Relaxed surfaces of C32H34TeO3N2 (P1)

Miller indices refer to the conventional cell with roughly a = 9.5 Å, b = 7.2 Å, c = 10.3 Å, alpha = 92.0°, beta = 108.2°, gamma = 90.8°. A slab's termination, or an adsorbate's site, needn't be the most stable one. Unless it was free, the lattice is the bulk crystal's, which may come from another functional.

A (011) slab (64 C, 68 H, 4 N, 6 O and 2 Te atoms), relaxed in r2SCAN+D4 with the first 47 atoms held:
144
Lattice="9.4988 0 0 -3.44 12.3906 0 0 0 26.51" pbc="T T F"
H 4.12 7.235 11.275
H 0.259 5.723 11.405
O 7.403 7.201 11.448
H 2.699 9.1 11.392
H 0.4 10.002 11.462
C -0.921 7.453 11.651
C 1.885 8.45 11.728
Te 8.301 3.529 12.109
C 0.722 9.301 12.236
H 2.277 7.858 12.563
C -0.474 8.452 12.678
H 5.49 4.735 12.954
H -1.324 9.073 12.963
H 5.746 7.055 13.11
H 1.056 9.903 13.083
H 4.457 8.287 13.219
H 7.678 0.747 13.28
O -2.763 11.352 13.391
H 4.295 11.367 13.42
H 3.148 5.33 13.477
H -0.693 11.874 13.481
H -0.184 7.859 13.556
H 4.702 3.348 13.672
C 5.053 7.567 13.777
C 5.041 4.365 13.879
C -3.375 12.276 13.921
C 4.614 12.301 13.875
H 1.661 11.977 14.179
C 3.042 0.141 14.28
H 1.318 3.529 14.287
C 3.865 5.235 14.299
N 0.697 0.915 14.587
C 4.371 0.205 14.687
H 6.924 3.638 14.726
H 8.413 1.996 14.846
C 4.308 6.606 14.757
H 6.831 8.427 14.844
C 2.081 0.934 14.911
H 4.185 12.38 14.875
C 6.108 4.309 14.984
C 5.821 8.08 14.996
H 3.339 4.736 15.119
C -0.069 1.997 15.211
C 0.719 3.322 15.172
H 1.621 6.105 15.188
C 6.649 5.675 15.27
H -1.966 10.19 15.489
H 5.567 9.4 7.077
H 5.875 11.649 7.43
H 8.013 0.483 7.511
H 7.777 5.353 7.469
H 7.708 3.593 7.696
H 4.81 7.961 7.732
H 3.227 9.916 7.662
H 2.7 3.922 7.919
C 5.144 8.968 7.987
O 0.61 3.365 8.068
C 8.042 4.529 8.134
C 5.152 12.147 8.077
C 0.036 4.409 8.341
H 1.372 8.139 8.442
C 3.956 9.794 8.468
H 5.045 4.001 8.643
C 3.009 4.642 8.657
H 7.088 8.289 8.723
N 0.696 5.52 8.839
H -1.07 6.646 9.022
C 4.379 11.147 8.992
C 4.336 4.697 9.073
H 7.527 4.682 9.084
C 6.23 8.866 9.063
H 0.826 0.578 9.244
C 2.069 5.514 9.207
C 0.75 7.965 9.321
H 3.452 9.243 9.268
H 1.68 10.643 9.265
C 9.314 0.219 9.351
C -0.054 6.651 9.392
H 0.077 8.806 9.491
C -2.789 10.204 9.542
O -1.611 10.49 9.641
C 1.961 11.629 9.61
C 3.297 12 9.599
H 5.82 8.344 9.935
C 5.634 11.193 9.925
C 4.408 0.116 10.038
C 4.744 5.612 10.029
H -0.063 12.179 10.048
C 7.094 0.9 10.056
N 8.498 1.191 10.115
H 1.58 2.266 10.068
C 2.48 6.481 10.154
C 4.76 1.403 10.401
C 6.092 1.801 10.398
H 5.771 5.656 10.372
C 3.809 6.503 10.548
C 1.457 7.487 10.634
H 4.005 2.125 10.685
H 6.341 2.812 10.674
C -0.378 2.064 10.926
C 0.151 6.7 10.919
C 1.119 1.959 11.012
H 5.477 11.116 11.006
H 1.439 0.938 11.24
H 1.479 2.62 11.793
O 7.829 5.97 15.206
H 0.039 4.151 15.368
C 3.255 7.479 15.379
C 1.919 7.111 15.467
C 5.599 6.694 15.641
C 4.764 1.041 15.718
C 3.637 8.78 15.773
N 5.04 9.076 15.765
C 2.485 1.842 15.922
H 5.649 3.929 15.902
C 0.955 8.022 15.89
H -0.077 7.704 15.96
H 5.793 1.089 16.052
C 2.661 9.713 16.101
C 1.325 9.33 16.161
C 3.814 1.862 16.318
H 2.933 10.732 16.323
H 0.584 10.072 16.427
C 1.451 2.803 16.456
C -2.311 9.954 16.501
C 5.687 9.894 16.624
C 0.153 1.985 16.738
H 5.452 6.665 16.726
H -1.87 8.991 16.782
H 4.124 2.534 17.109
H 0.27 1.004 17.216
O 7.417 2.63 17.24
H 2.657 4.448 17.165
H -1.929 10.706 17.182
H 0.308 5.221 17.357
C 8.597 2.739 17.507
C 1.895 3.759 17.541
C 0.72 4.548 18.114
Te 4.895 10.953 18.189
H 2.363 3.186 18.349
C -0.388 3.611 18.619
H 1.063 5.181 18.934
H 8.276 4.156 19.058
H 0.032 2.95 19.388

A (010) slab (64 C, 68 H, 4 N, 6 O and 2 Te atoms), relaxed in r2SCAN+D4 with the first 70 atoms held:
144
Lattice="9.4988 0 0 -3.4421 9.6528 0 0 0 30.2585" pbc="T T F"
H 5.744 4.866 11.54
H 6.338 0.059 11.836
C 5.051 5.676 11.762
H 6.829 7.006 12.095
C 2.638 8.776 12.302
C 5.818 6.821 12.425
N 5.028 8.075 12.423
H 0.563 9.263 12.374
C -2.329 9.216 12.49
C 5.667 9.251 12.54
H 1.498 0.572 12.593
C 3.623 7.844 12.606
C 1.307 8.514 12.61
H 5.488 2.921 12.815
Te 8.299 1.45 12.869
H 3.146 3.712 12.872
C 4.306 5.501 13.123
C 3.249 6.571 13.092
C 0.947 7.313 13.198
H -1.927 8.606 13.306
C 1.916 6.333 13.396
H -0.081 7.1 13.461
C 3.862 4.132 13.586
C 5.039 3.185 13.776
H 1.619 5.362 13.77
C 5.597 6.107 13.776
O -1.672 5.264 13.867
C 6.647 5.069 14.095
H 4.7 2.249 14.224
H 3.337 4.229 14.54
H 1.316 2.764 14.606
C 6.106 3.807 14.691
H 5.467 6.736 14.665
H 6.922 3.116 14.89
H 0.036 3.911 15.091
C 0.717 3.132 15.436
H 4.234 9.591 15.481
H 5.648 4.059 15.653
H 0.395 5.993 15.923
H 8.411 1.879 15.976
C -0.071 2.1 16.267
N 0.695 0.86 16.421
H 2.694 5.232 16.412
H -0.697 8.704 16.404
C 4.609 9.283 16.46
C 6.119 9.29 16.512
C 3.04 0.058 16.644
O -2.767 8.234 16.647
C 2.079 1.071 16.668
H 4.291 8.263 16.661
C 1.446 3.499 16.77
C 4.369 0.354 16.93
C 2.478 2.407 16.929
H 1.657 9.207 16.898
C 0.718 5.901 16.963
C 1.88 4.916 17.072
H 7.623 0.296 17.21
C 4.761 1.644 17.248
C 3.808 2.66 17.231
H 1.052 6.892 17.276
H 4.115 3.674 17.443
H 5.791 1.884 17.481
C 0.15 3.03 17.48
O 7.399 3.751 17.601
C -0.925 4.075 17.611
H -1.329 6.157 17.68
C -0.478 5.49 17.828
H 2.273 4.947 18.095
H 4.453 5.686 18.358
H 0.255 2.546 18.459
H 1.321 2.941 7.033
H 0.023 4.094 7.476
C 0.693 3.315 7.84
H 7.69 0.102 7.912
H 8.37 2.078 8.368
H 0.32 6.235 8.357
C -0.118 2.303 8.679
H 2.624 5.437 8.776
N 0.645 1.07 8.905
C 4.557 9.494 8.925
H 4.231 8.482 9.146
H -0.764 8.907 9.071
C 6.06 9.514 9.09
C 2.022 1.29 9.195
C 1.389 3.714 9.181
C 2.975 0.272 9.252
C 2.422 2.633 9.394
C 0.665 6.124 9.389
O -2.844 8.485 9.385
C 4.299 0.578 9.546
C 1.826 5.135 9.461
H 7.515 0.537 9.612
H 1.58 9.426 9.59
C 3.753 2.903 9.683
H 1.01 7.109 9.709
C 4.696 1.885 9.778
H 4.072 3.926 9.82
C 0.072 3.259 9.873
O 7.327 4.024 9.868
H 5.726 2.135 10.004
C -0.995 4.315 9.978
H -1.354 6.399 10.184
C -0.516 5.707 10.276
H 2.247 5.169 10.473
H 0.165 2.792 10.863
H 4.457 5.91 10.88
H -0.188 5.706 11.324
H -1.973 8.801 11.544
H -0.191 5.545 18.886
H -1.937 8.555 18.885
H 5.761 4.656 19.002
C 5.081 5.478 19.221
H 3.076 9.618 19.373
H 6.892 6.778 19.491
C 5.884 6.624 19.845
C 2.778 8.671 19.792
H 0.707 9.191 19.815
H 1.654 0.34 19.909
N 5.134 7.901 19.877
C -2.198 8.991 19.852
C 3.73 7.703 20.084
C 1.434 8.424 20.05
C 5.813 9.05 20.06
H 5.533 2.753 20.362
H 3.185 3.553 20.399
C 4.362 5.342 20.598
C 3.325 6.433 20.551
C 1.036 7.211 20.59
H -1.728 8.387 20.634
Te 8.554 1.207 20.724
C 1.979 6.213 20.811
H -0.003 7.006 20.812
C 3.904 3.989 21.1
O -1.627 4.993 21.194
H 1.649 5.247 21.171
C 5.678 5.935 21.212
C 5.075 3.035 21.315
C 6.71 4.877 21.526
H 4.728 2.106 21.77
H 3.375 4.12 22.05
H 5.558 6.584 22.086
C 6.148 3.67 22.22
H 6.948 2.97 22.454
H 5.673 3.989 23.155

A (01-1) slab (64 C, 68 H, 4 N, 6 O and 2 Te atoms), relaxed in r2SCAN+D4 with the first 52 atoms held:
144
Lattice="9.4988 0 0 -3.4443 12.0293 0 0 0 27.2539" pbc="T T F"
C 3.04 4.781 11.383
C 4.369 5.191 11.423
C 8.051 4.332 11.506
C 0.063 4.37 11.542
H 7.623 5.32 11.679
H 2.745 3.843 11.821
H 1.617 11.618 11.834
H 5.099 4.545 11.896
O -1.674 11.601 11.971
H 3.144 9.767 12.157
O 0.675 3.626 12.303
H 7.733 3.657 12.296
C -2.854 11.589 12.271
C 3.86 10.539 12.454
H 5.486 9.112 12.603
H 3.837 1.421 13.129
H 3.334 11.208 13.142
C 5.037 9.915 13.192
C 6.104 10.971 13.522
H 4.494 2.966 13.63
H 6.336 6.261 13.615
Te -1.202 7.993 13.559
H 0.033 11.302 13.771
H 1.496 7.133 13.889
H 6.137 1.128 13.985
C 4.16 1.995 14.001
H 1.472 5.367 13.952
H 4.698 9.46 14.125
H 1.313 10.101 14.104
H -2.579 10.553 14.108
H 5.646 11.767 14.119
H 4.003 6.243 14.315
H 2.113 2.641 14.404
C 1.111 6.279 14.436
C -0.392 6.337 14.453
C 0.715 10.906 14.525
C 6.078 5.818 14.561
C 5.322 1.291 14.698
C 2.964 2.211 14.934
C 4.747 5.803 14.966
N -1.031 5.343 15.092
H 7.895 2.693 15.228
C 1.444 12.022 15.342
C 7.063 5.276 15.379
H 5.715 1.951 15.48
H 0.77 4.302 15.499
H 1.513 6.308 15.454
C 2.517 0.967 15.644
H 3.254 2.913 15.727
H -1.09 10.26 15.727
H 7.558 0.549 15.761
C -0.24 4.363 15.873
Te 8.467 3.385 7.13
H 0.36 9.098 7.22
H 0.043 6.862 7.773
H 1.091 10.598 7.754
H 6.364 2.315 7.95
H 2.675 8.672 7.975
H 1.324 5.658 8.071
C 0.738 9.625 8.1
H 1.654 1.235 8.244
H 1.516 2.984 8.305
C -0.359 2.01 8.492
C 0.723 6.448 8.517
C 1.13 2.064 8.729
H 4.044 2.311 8.709
C 1.898 8.852 8.723
H -1.248 10.367 8.65
C 6.095 1.736 8.818
C -0.407 9.837 9.099
N 8.467 1.061 9.185
C 4.773 1.72 9.249
H 4.437 10.416 9.185
C 1.448 7.551 9.349
C 7.07 1.017 9.502
H 2.346 9.474 9.506
H -2.685 12.025 9.555
H -1.087 5.777 9.691
H 4.133 8.082 9.715
C -0.907 8.551 9.693
H 1.371 2.031 9.797
C -0.073 6.135 9.802
O -2.091 8.293 9.813
C 9.244 0.038 9.92
H -0.042 10.446 9.936
C 5.04 10.735 10.034
C 2.482 6.79 10.141
C 3.816 7.17 10.203
C 0.15 7.61 10.201
C 4.4 0.965 10.345
H 5.744 9.949 10.311
H 7.673 3.965 10.548
C 6.693 0.21 10.607
H 3.373 0.933 10.688
N 0.695 5.259 10.697
C 2.08 5.585 10.767
C 4.765 6.388 10.853
H 5.798 6.714 10.872
C 5.363 0.204 11
H 0.267 7.815 11.272
C 4.297 11.367 11.253
C 9.03 0.218 11.428
H 8.899 1.24 11.802
O 1.344 0.701 15.835
C -0.071 10.611 15.817
C 8.492 3.053 16.061
C 2.481 11.256 16.134
C 3.595 0.063 16.204
C 4.392 5.236 16.178
C 3.808 11.648 16.221
H -0.311 2.279 16.382
H 3.365 5.238 16.522
H -1.899 8.429 16.517
C 6.695 4.585 16.557
N 0.704 9.715 16.672
C 2.086 10.036 16.742
C 5.362 4.596 16.946
C 4.759 10.865 16.87
H 5.79 11.194 16.895
C 7.756 3.76 17.243
H 3.711 0.29 17.269
C 0.089 8.677 17.342
C -0.442 4.626 17.377
C 3.042 9.243 17.379
C 4.367 9.664 17.436
C -1.42 8.728 17.453
H -0.538 5.666 17.706
H -1.786 9.721 17.715
H 5.062 4.082 17.85
H 2.745 8.307 17.819
O 1.778 3.88 17.857
O 0.711 7.759 17.863
H 5.093 9.026 17.925
H 6.587 2.213 18.171
C 0.62 3.951 18.216
H -1.702 8.019 18.227
H 8.925 1.516 18.526
C 7.323 2.97 18.458
C 8.508 2.306 19.155
H 6.828 3.645 19.165
C 0.111 3.329 19.488
H 0.945 2.874 20.02
H 8.174 1.824 20.075
H -0.317 4.121 20.114

A (1-10) slab (64 C, 68 H, 4 N, 6 O and 2 Te atoms), relaxed in r2SCAN+D4 with the first 53 atoms held:
144
Lattice="10.2482 0 0 3.405 11.5988 0 0 0 26.4818" pbc="T T F"
N 3.982 6.109 10.961
C 5.407 6.442 11.04
C 10.331 11.283 11.009
H 11.104 9.137 11.216
H 7.205 8.873 11.288
C 8.288 0.191 11.395
H 5.54 7.419 11.483
C 8.13 9.412 11.481
C 6.209 5.262 11.632
O 12.09 6.564 11.639
C 7.903 10.93 11.565
C 8.737 4.858 11.746
C 3.042 6.82 11.679
C 0.522 1.401 11.785
C 5.785 0.057 11.928
H 5.63 1.141 11.909
H 1.478 1.898 11.894
H 9.651 5.395 12.006
H 3.959 8.765 11.971
C 7.554 5.684 12.159
H 7.135 11.125 12.316
H 8.694 3.953 12.367
H 5.718 4.68 12.421
H 8.522 9.057 12.441
C 8.512 1.016 12.488
C 3.542 7.943 12.558
C 9.761 1.59 12.713
H 1.893 4.373 12.897
O 7.643 6.619 12.935
H 9.458 11.395 12.957
H 2.689 8.305 13.125
H 7.697 1.238 13.165
H 4.314 7.597 13.247
H 3.226 3.314 13.376
H 9.905 2.216 13.585
C 2.405 3.917 13.749
H 10.686 4.985 14.132
H 6.425 8.334 14.223
H 1.695 3.258 14.26
H 5.352 1.586 14.551
H 10.618 10.394 14.56
C 2.943 4.958 14.692
C 6.545 9.288 14.722
H 4.463 9.806 14.702
H 9.035 6.673 14.83
H 8.674 9.105 14.823
H 10.455 7.756 14.883
Te 4.96 4.854 15.034
C 10.852 5.547 15.038
C 5.461 10.106 14.995
C 7.821 9.724 15.068
N 2.05 5.796 15.245
O 8.711 3.571 15.258
H 12.329 8.864 7.222
H 3.367 7.859 7.872
C 2.568 8.539 8.146
H 10.9 9.72 8.384
H 3.225 1.466 8.509
H 12.071 7.999 8.738
H 7.423 3.591 8.774
H 5.569 6.344 8.78
C 3.153 9.702 8.905
Te 5.205 9.741 8.909
H 5.499 2.284 9.035
C 3.363 2.424 8.996
H 1.274 2.898 9.037
H 7.26 0.909 9.112
H 9.246 11.414 9.08
C 4.64 2.881 9.306
C 2.273 3.222 9.299
C 11.069 10.29 9.284
O 8.954 8.28 9.53
N 12.516 10.539 9.485
C 10.249 11.571 9.477
H 8.92 5.344 9.655
C 6.113 6.149 9.701
H 7.076 6.661 9.679
C 7.405 3.809 9.846
C 4.843 4.099 9.937
C 2.437 4.448 9.936
H 1.131 0.413 9.985
H 9.544 3.762 10.087
C 6.216 4.672 10.197
H 1.583 5.062 10.164
C 8.723 4.459 10.266
C 3.716 4.887 10.283
H 7.305 2.849 10.367
C 9.142 9.066 10.437
C 12.771 11.502 10.52
C 10.465 9.776 10.602
H 7.499 11.293 10.617
C 0.331 0.56 10.692
C 10.031 6.821 15.246
H 8.685 0.594 15.419
H 6.869 1.902 15.448
C 5.906 1.39 15.469
C 10.591 10.642 15.628
C 5.625 11.334 15.625
H 4.295 7.314 15.693
C 8.025 10.95 15.682
H 1.371 0.365 15.827
H 12.732 10.624 15.858
C 3.496 0.162 15.99
C 11.903 11.311 16.036
C 9.397 11.51 15.967
C 8.928 4.32 16.192
H 10.498 9.693 16.168
C 2.306 6.756 16.276
C 10.257 5.016 16.359
H 7.318 6.529 16.372
C 3.51 7.436 16.419
N 3.762 1.376 16.675
C 5.184 1.69 16.798
C 10.123 6.521 16.779
O 1.608 2.071 17.028
H 10.894 4.368 16.971
H 6.995 4.113 17.052
H 5.319 2.663 17.246
C 11.486 7.033 17.158
C 2.806 2.183 17.261
C 7.921 4.647 17.254
C 7.7 6.166 17.33
C 5.966 0.505 17.407
C 8.506 0.116 17.514
C 3.714 8.274 17.51
H 4.661 8.79 17.602
H 3.742 4.072 17.736
C 8.986 6.89 17.705
H 8.83 7.973 17.69
H 9.42 0.642 17.79
C 7.321 0.939 17.933
H 6.918 6.375 18.062
H 11.861 10.797 18.115
H 8.308 4.285 18.214
H 8.866 11.518 18.183
C 3.289 3.22 18.25
C 11.719 7.857 18.251
C 2.716 8.446 18.453
O 7.407 1.884 18.692
H 9.26 6.618 18.731
H 2.414 3.568 18.793
H 10.913 8.058 18.943
H 4.023 2.825 18.952
H 2.885 9.068 19.323

A (110) slab (64 C, 68 H, 4 N, 6 O and 2 Te atoms), relaxed in r2SCAN+D4 with the first 51 atoms held:
144
Lattice="10.2482 0 0 2.9759 11.7197 0 0 0 26.4995" pbc="T T F"
C 12.472 9.531 10.973
H 2.527 0.346 11.231
H 7.496 2.084 11.234
C 10 2.629 11.36
C 4.625 9.513 11.359
Te 1.769 2.948 11.524
H 8.951 0.759 11.618
C 7.063 4.283 11.597
C 7.189 9.389 11.647
H 7.213 8.295 11.695
H 9.329 9.609 11.729
H 5.503 0.163 11.936
C 4.725 5.091 12.114
C 12.305 8.673 12.055
C 9.463 1.517 12.218
C 5.732 3.992 12.251
H 7.699 4.781 12.337
H 11.306 8.33 12.298
C 4.416 8.676 12.444
H 3.8 4.805 12.61
H 5.117 5.972 12.634
H 10.284 1.043 12.744
H 7.087 9.748 12.677
O 5.52 2.941 12.826
H 10.802 5.458 12.837
C 3.14 8.258 12.812
H 8.753 1.903 12.956
H 5.269 8.326 13.01
H 9.532 6.512 13.495
H 3.02 7.597 13.662
C 10.386 5.89 13.751
H 6.715 1.053 13.863
H 11.511 11.053 13.875
H 2.135 4.738 14.076
H 11.158 6.506 14.213
C 6.57 0.084 14.323
H 7.05 8.144 14.348
C 10.556 10.857 14.344
H 3.672 2.833 14.504
H 5.415 10.933 14.622
H 4.507 0.466 14.749
H 2.161 1.892 14.654
C 9.886 4.825 14.7
C 8.298 11.48 14.848
O 8.685 4.74 14.945
C 2.71 2.76 15.013
C 2.002 4.129 14.958
H 11.15 8.901 14.959
C 10.356 9.627 14.963
O 4.238 6.025 15.12
N 10.825 3.992 15.272
H 0.704 0.536 7.11
H 9.735 1.653 7.754
C 0.338 1.03 8.012
H 9.899 7.921 8.103
H 11.716 6.227 8.152
H 1.141 1.656 8.402
H 5.332 11.629 8.365
H 7.238 3.33 8.627
C 10.76 6.022 8.618
C 9.744 6.961 8.58
H 6.871 9.727 8.81
H 5.638 6.119 8.926
H 5.361 8.77 8.946
C 10.104 0.032 9.04
H 7.682 7.341 9.027
C 8.502 6.642 9.119
C 5.191 11.016 9.245
H 1.118 4.078 9.267
C 10.569 4.8 9.255
C 5.901 9.647 9.301
O 8.927 0.019 9.378
O 4.459 1.158 9.363
C 6.833 3.511 9.622
N 3.767 10.879 9.562
H 5.836 3.079 9.699
C 8.285 5.427 9.755
C 9.36 4.52 9.882
C 5.787 5.937 9.995
H 4.099 4.579 10.11
H 8.707 9.45 10.106
C 4.366 0.26 10.178
C 6.924 4.961 10.193
H 6.055 6.898 10.445
H 11.622 9.855 10.398
H 6.462 0.066 10.456
C 5.993 11.392 10.511
N 9.107 3.325 10.635
C 4.497 5.448 10.639
H 3.73 6.223 10.584
C 3.502 9.984 10.636
C 7.659 3.076 10.838
C 6 9.876 10.846
C 8.522 11.437 10.934
C 8.507 9.91 11.077
C 6.621 8.332 15.326
H 5.625 7.898 15.396
C 8.074 10.256 15.464
C 9.147 9.348 15.592
C 5.573 10.762 15.693
H 5.5 2.629 15.807
C 4.136 5.118 15.926
H 3.865 9.426 15.854
C 6.71 9.785 15.891
H 2.878 0.009 16.123
H 8.436 2.921 16.058
C 2.789 4.514 16.229
H 6.226 4.953 16.249
C 10.557 3.078 16.326
N 8.892 8.148 16.336
H 3.527 11.081 16.311
C 4.285 10.298 16.362
C 7.446 7.896 16.535
C 9.282 2.606 16.644
C 2.804 2.995 16.56
C 5.306 4.581 16.701
C 5.307 3.051 16.797
H 2.286 5.186 16.936
H 7.278 6.905 16.923
C 1.43 2.618 17.061
C 9.774 7.484 17.11
H 8.77 5.574 17.202
C 6.844 9.096 17.295
H 4.03 1.409 17.372
C 3.994 2.503 17.355
H 6.136 2.735 17.431
Te 11.733 7.945 17.481
C 9.112 1.737 17.716
H 5.227 5.016 17.706
C 4.537 9.948 17.842
H 8.12 1.367 17.942
C 9.245 6.298 17.87
C 5.493 8.795 17.907
H 7.476 9.603 18.032
C 1.221 1.775 18.142
O 5.213 7.698 18.342
H 4.993 10.817 18.327
H 3.882 2.831 18.394
H 10.061 5.811 18.391
H 3.614 9.701 18.363
C 10.194 1.336 18.483
H 8.501 6.604 18.612
H 2.073 1.446 18.723
H 10.054 0.671 19.326

A (101) slab (64 C, 68 H, 4 N, 6 O and 2 Te atoms), relaxed in r2SCAN+D4 with the first 72 atoms held:
144
Lattice="7.4792 0 0 0.2912 16.1419 0 0 0 29.0379" pbc="T T F"
C 5.206 10.736 11.593
C 4.857 9.279 11.79
C 1.172 14.299 11.837
H 0.404 4.212 11.996
C 3.634 6.681 11.973
C 1.272 12.811 12.035
C 3.302 5.339 12.124
C 0.411 3.149 12.201
H 5.725 8.783 12.238
C 6.605 14.73 12.208
H 5.786 15.445 12.25
O 4.972 11.569 12.449
H 6.236 13.724 12.416
C 3.484 9.055 12.461
C 0.349 0.406 12.716
H 0.195 6.892 12.808
H 2.808 4.996 13.016
N 3.444 7.672 12.993
C 0.447 15.071 12.97
H 3.148 9.76 13.205
C 1.445 12.32 13.442
C 0.69 2.686 13.477
H 1.277 11.242 13.464
C 0.642 1.316 13.721
H 2.5 12.499 13.687
H 6.454 6.074 13.808
C 7.442 6.542 13.81
H 5.128 2.331 13.85
H 3.733 0.235 14.061
H 0.692 5.786 14.107
O 0.181 8.867 14.243
H 0.916 3.364 14.291
C 3.524 7.48 14.321
H 7.004 12.754 14.32
C 0.706 14.567 14.373
C 0.567 13.049 14.465
H 4.871 14.151 14.493
H 5.384 0.049 14.63
H 0.823 0.952 14.723
C 7.494 7.747 14.72
H 1.727 14.845 14.658
C 4.433 0.546 14.843
C 4.652 2.051 14.792
H 3.699 2.586 14.826
H 4.51 11.755 14.861
H 2.543 9.26 15.05
H 4.309 9.378 14.961
H 7.515 15.043 15.096
C 3.476 8.706 15.189
Te 3.797 5.717 15.328
C 4.468 13.815 15.439
H 0.849 12.718 15.466
C 4.24 12.457 15.64
H 6.89 5.495 15.815
H 6.501 1.983 15.903
H 5.766 3.583 15.89
H 7.403 10.25 15.851
C 5.547 2.519 15.951
N 7.365 7.525 16.076
C 3.929 0.092 16.194
H 3.548 8.41 16.23
C 4.156 14.748 16.419
H 2.365 1.653 16.505
H 1.676 0.004 16.559
C 7.173 6.173 16.607
C 2.562 0.609 16.747
O 0.978 3.536 16.751
C 7.612 9.88 16.84
C 3.616 12.039 16.803
H 3.357 10.999 16.952
C 7.605 8.504 17.078
H 1.871 6.128 17.214
H 0.37 15.439 7.119
C 7.664 15.083 8.127
H 5.377 10.874 8.167
H 6.651 14.68 8.182
H 4.066 8.743 8.382
H 0.876 14.271 8.358
O 0.382 1.218 8.593
H 4.868 6.536 8.814
C 0.079 0.129 9.049
H 5.712 8.596 8.982
C 4.928 10.587 9.119
H 4.453 4.132 9.171
C 4.745 9.074 9.173
H 3.959 11.091 9.172
C 4.456 6.199 9.756
C 4.206 4.844 9.948
H 7.188 14.021 10.14
H 7.432 2.631 10.169
H 6.799 10.586 10.206
H 5.989 12.152 10.226
C 5.822 11.077 10.267
N 7.655 16.053 10.403
C 4.229 8.617 10.519
C 4.159 7.131 10.741
H 2.66 10.178 10.824
H 1.975 8.53 10.856
C 7.463 14.704 10.93
C 3.594 4.426 11.117
C 2.858 9.134 11.061
O 1.263 12.07 11.068
C 0.144 2.263 11.162
H 3.322 3.388 11.257
C 0.137 0.889 11.403
H 2.161 14.667 11.542
C 4.912 2.207 17.272
C 4.562 0.749 17.466
C 0.877 5.776 17.514
C 0.995 4.293 17.707
H 0.354 11.83 17.687
C 3.659 14.293 17.653
C 3.332 12.952 17.815
H 5.425 0.236 17.904
C 6.307 6.206 17.882
H 5.492 6.925 17.928
C 0.377 10.766 17.884
C 3.191 0.516 18.143
O 4.679 3.037 18.131
H 5.933 5.203 18.091
C 0.333 8.024 18.396
C 0.144 6.545 18.646
H 2.862 12.615 18.726
N 3.462 15.273 18.671
H 2.871 1.222 18.896
H 1.095 2.739 19.149
C 1.2 3.825 19.122
C 0.628 10.303 19.165
H 2.242 4.062 19.374
C 0.593 8.934 19.411
H 6.711 4.202 19.915
H 0.82 10.996 19.974
C 3.701 15.072 19.991
C 0.259 4.516 20.119
C 0.365 6.04 20.053
H 1.361 6.347 20.392
H 0.752 8.572 20.418
H 2.085 0.481 20.7
H 7.123 6.493 20.739
H 3.798 0.903 20.774
C 3.084 0.083 20.901
Te 4.567 13.444 20.859
H 0.494 4.173 21.128
H 3.425 15.894 21.932
